Relaxed structures from a DFT study of the reaction H2S(g) → SH* + H* (dissociative adsorption; SH goes to the In atom and H to the P atom) at two bonded surface atoms (bare In and bare P) on clean InP(110)

They can include metastable forms, forms that only their symmetry keeps from distorting, and reference structures, such as a clean host or a free molecule. Many lattices were held, and may come from another functional. Learned potentials proposed many of the starting structures, and made any amorphous part.

A slab (14 H, 30 In, 30 P and 1 S atoms), relaxed in r2SCAN+rVV10 with the first 24 atoms held:
75
Lattice="12.4857 0 0 0 11.7716 0 0 0 25" pbc="T T F"
H 0 1.01 6
H 4.162 1.01 6
H 8.324 1.01 6
H 0 6.896 6
H 4.162 6.896 6
H 8.324 6.896 6
H 2.081 3.589 6.261
H 6.243 3.589 6.261
H 10.405 3.589 6.261
H 2.081 9.475 6.261
H 6.243 9.475 6.261
H 10.405 9.475 6.261
In 0 0 7.429
In 4.162 0 7.429
In 8.324 0 7.429
P 2.081 4.414 7.429
P 6.243 4.414 7.429
P 10.405 4.414 7.429
In 0 5.886 7.429
In 4.162 5.886 7.429
In 8.324 5.886 7.429
P 2.081 10.3 7.429
P 6.243 10.3 7.429
P 10.405 10.3 7.429
P -0.001 1.391 9.532
P 4.162 1.396 9.528
P 8.327 1.391 9.531
In 2.078 2.868 9.483
In 6.247 2.865 9.478
In 10.407 2.868 9.482
P -0.001 7.275 9.535
P 4.16 7.269 9.534
P 8.324 7.274 9.535
In 2.082 8.748 9.477
In 6.239 8.746 9.476
In 10.405 8.752 9.482
P 2.081 4.299 11.602
P 6.247 4.296 11.596
P 10.405 4.299 11.602
In 0.001 5.782 11.58
In 4.168 5.777 11.581
In 8.32 5.786 11.583
P 2.083 10.202 11.582
P 6.244 10.19 11.592
P 10.401 10.193 11.597
In 4.169 11.682 11.574
In 8.318 11.68 11.581
In 12.482 11.675 11.578
P 4.17 7.264 13.641
P 0.014 1.387 13.668
P 4.165 1.406 13.659
P 8.316 1.393 13.67
P 0.009 7.281 13.662
P 8.328 7.272 13.672
In 2.104 8.742 13.706
In 6.241 8.741 13.733
In 10.409 8.745 13.741
In 2.088 2.887 13.773
In 6.239 2.894 13.772
In 10.409 2.857 13.754
In 0.001 5.387 15.322
In 8.315 5.381 15.344
In 4.192 11.29 15.308
In 8.328 11.27 15.325
In 12.465 11.273 15.326
In 4.159 5.538 15.495
P 2.098 10.045 15.929
P 10.408 4.147 15.973
P 2.083 4.165 15.98
P 6.229 4.161 15.986
P 6.245 10.019 15.97
P 10.403 10.015 15.981
H 3.249 8.256 17.039
S 4.052 7.305 17.632
H 3.001 6.662 18.174

A slab (14 H, 30 In, 30 P and 1 S atoms), relaxed in r2SCAN+rVV10 with the first 24 atoms held:
75
Lattice="12.4857 0 0 0 11.7716 0 0 0 25" pbc="T T F"
H 0 1.01 6
H 4.162 1.01 6
H 8.324 1.01 6
H 0 6.896 6
H 4.162 6.896 6
H 8.324 6.896 6
H 2.081 3.589 6.261
H 6.243 3.589 6.261
H 10.405 3.589 6.261
H 2.081 9.475 6.261
H 6.243 9.475 6.261
H 10.405 9.475 6.261
In 0 0 7.429
In 4.162 0 7.429
In 8.324 0 7.429
P 2.081 4.414 7.429
P 6.243 4.414 7.429
P 10.405 4.414 7.429
In 0 5.886 7.429
In 4.162 5.886 7.429
In 8.324 5.886 7.429
P 2.081 10.3 7.429
P 6.243 10.3 7.429
P 10.405 10.3 7.429
P -0.001 1.385 9.537
P 4.163 1.383 9.538
P 8.324 1.395 9.527
In 2.081 2.856 9.461
In 6.24 2.864 9.476
In 10.407 2.867 9.482
P 0.004 7.286 9.526
P 4.166 7.265 9.543
P 8.325 7.271 9.538
In 6.242 8.745 9.477
In 2.096 8.75 9.481
In 10.401 8.751 9.478
P 2.085 4.324 11.549
P 6.245 4.302 11.588
P 10.403 4.314 11.595
In 4.181 5.794 11.615
In 8.315 5.797 11.598
In 12.48 5.795 11.565
P 2.086 10.179 11.605
P 6.255 10.176 11.597
P 10.391 10.195 11.587
In 4.176 11.655 11.581
In 8.313 11.687 11.577
In 12.484 11.657 11.579
P 8.307 1.418 13.649
In 2.099 2.808 13.604
P 0.002 7.321 13.632
P 4.185 1.377 13.667
P 12.481 1.386 13.662
In 10.4 2.865 13.734
P 4.183 7.228 13.705
P 8.317 7.26 13.7
In 10.38 8.766 13.737
In 6.224 2.919 13.763
In 2.142 8.742 13.764
In 6.227 8.748 13.759
In 12.317 5.474 15.296
In 4.189 11.266 15.347
In 8.319 11.298 15.305
In 12.482 11.262 15.319
In 8.292 5.37 15.379
P 2.126 4.438 15.588
In 4.396 5.792 15.82
P 6.255 4.09 16.012
P 10.386 4.113 15.999
P 2.086 10.048 15.976
P 6.269 10.031 15.986
P 10.395 10.041 15.963
H 1.958 3.561 16.688
H 3.39 8.023 17.294
S 4.204 7.104 17.853

A slab (14 H, 30 In, 30 P and 1 S atoms), relaxed in r2SCAN+rVV10 with the first 24 atoms held:
75
Lattice="12.4857 0 0 0 11.7716 0 0 0 25" pbc="T T F"
H 0 1.01 6
H 4.162 1.01 6
H 8.324 1.01 6
H 0 6.896 6
H 4.162 6.896 6
H 8.324 6.896 6
H 2.081 3.589 6.261
H 6.243 3.589 6.261
H 10.405 3.589 6.261
H 2.081 9.475 6.261
H 6.243 9.475 6.261
H 10.405 9.475 6.261
In 0 0 7.429
In 4.162 0 7.429
In 8.324 0 7.429
P 2.081 4.414 7.429
P 6.243 4.414 7.429
P 10.405 4.414 7.429
In 0 5.886 7.429
In 4.162 5.886 7.429
In 8.324 5.886 7.429
P 2.081 10.3 7.429
P 6.243 10.3 7.429
P 10.405 10.3 7.429
P 0.001 1.391 9.531
P 4.163 1.392 9.532
P 8.328 1.393 9.53
In 2.08 2.866 9.482
In 6.245 2.865 9.481
In 10.409 2.868 9.481
P 0.002 7.275 9.534
P 4.162 7.271 9.531
P 8.325 7.276 9.534
In 6.241 8.748 9.476
In 2.085 8.751 9.48
In 10.408 8.752 9.483
P 2.083 4.297 11.601
P 6.246 4.295 11.601
P 10.406 4.3 11.6
In 0.003 5.782 11.579
In 4.166 5.777 11.574
In 8.323 5.783 11.577
P 2.084 10.198 11.591
P 6.247 10.194 11.589
P 10.408 10.195 11.597
In 0.004 11.68 11.579
In 4.169 11.682 11.583
In 8.325 11.679 11.577
P 4.163 7.276 13.628
P 0.014 1.399 13.664
P 4.164 1.391 13.679
P 8.32 1.39 13.667
P 0.005 7.276 13.661
P 8.329 7.279 13.66
In 2.088 8.75 13.732
In 6.238 8.744 13.727
In 10.413 8.75 13.743
In 2.094 2.886 13.775
In 6.239 2.878 13.77
In 10.409 2.858 13.75
In 0.004 5.388 15.327
In 8.327 5.385 15.318
In 4.162 11.261 15.329
In 8.33 11.265 15.317
In 12.483 11.28 15.318
In 4.17 5.528 15.449
P 10.408 4.146 15.972
P 2.096 4.177 15.982
P 6.24 4.171 15.975
P 2.073 10.025 15.968
P 6.248 10.015 15.966
P 10.411 10.027 15.975
S 4.208 7.327 17.637
H 5.325 6.765 18.13
H 3.419 6.498 18.347
